Relaxed crystal structures

TiFeCoGa (F-43m), relaxed in r2SCAN:
{"group": "F-43m", "cell": {"a": 5.758}, "sites": [["Ti", "4a", 0, 0, 0], ["Fe", "4c", 0.25, 0.25, 0.25], ["Co", "4d", 0.75, 0.75, 0.75], ["Ga", "4b", 0.5, 0.5, 0.5]]}

Fe2TiSn (Fm-3m), relaxed in r2SCAN:
{"group": "Fm-3m", "cell": {"a": 6.133}, "sites": [["Ti", "4a", 0, 0, 0], ["Fe", "8c", 0.25, 0.25, 0.25], ["Sn", "4b", 0.5, 0.5, 0.5]]}

Ti2FeNiSb2 (P-4m2), relaxed in r2SCAN:
{"group": "P-4m2", "cell": {"a": 4.153, "c": 5.893}, "sites": [["Fe", "1a", 0, 0, 0], ["Ni", "1c", 0.5, 0.5, 0.5], ["Ti", "2g", 0, 0.5, 0.2396], ["Sb", "2g", 0, 0.5, 0.7494]]}

TiFeOsSi (F-43m), relaxed in r2SCAN:
{"group": "F-43m", "cell": {"a": 5.854}, "sites": [["Ti", "4a", 0, 0, 0], ["Fe", "4c", 0.25, 0.25, 0.25], ["Os", "4d", 0.75, 0.75, 0.75], ["Si", "4b", 0.5, 0.5, 0.5]]}

Ti3Fe2Os2Si (R-3m), relaxed in r2SCAN:
{"group": "R-3m", "cell": {"a": 4.196, "c": 20.608}, "sites": [["Si", "3a", 0, 0, 0], ["Os", "6c", 0, 0, 0.1226], ["Ti", "6c", 0, 0, 0.2576], ["Fe", "6c", 0, 0, 0.3739], ["Ti", "3b", 0, 0, 0.5]]}

Ti3Fe3CoAl (R3m), relaxed in r2SCAN:
{"group": "R3m", "cell": {"a": 4.107, "c": 20.285}, "sites": [["Al", "3a", 0, 0, 0], ["Fe", "3a", 0, 0, 0.1259], ["Ti", "3a", 0, 0, 0.2535], ["Co", "3a", 0, 0, 0.3768], ["Ti", "3a", 0, 0, 0.502], ["Fe", "3a", 0, 0, 0.6243], ["Ti", "3a", 0, 0, 0.7479], ["Fe", "3a", 0, 0, 0.8746]]}

Ti2VFe4Al (R-3m), relaxed in r2SCAN:
{"group": "R-3m", "cell": {"a": 4.081, "c": 19.997}, "sites": [["Al", "3a", 0, 0, 0], ["Fe", "6c", 0, 0, 0.1281], ["Ti", "6c", 0, 0, 0.2534], ["Fe", "6c", 0, 0, 0.3792], ["V", "3b", 0, 0, 0.5]]}

Ti3VFe5Al (R-3m), relaxed in r2SCAN:
{"group": "R-3m", "cell": {"a": 4.097, "c": 50.164}, "sites": [["V", "3a", 0, 0, 0], ["Fe", "6c", 0, 0, 0.0481], ["Ti", "6c", 0, 0, 0.098], ["Fe", "6c", 0, 0, 0.1507], ["Ti", "6c", 0, 0, 0.2004], ["Fe", "6c", 0, 0, 0.2493], ["Ti", "6c", 0, 0, 0.2989], ["Fe", "6c", 0, 0, 0.3486], ["Al", "6c", 0, 0, 0.3997], ["Fe", "6c", 0, 0, 0.4513], ["V", "3b", 0, 0, 0.5]]}
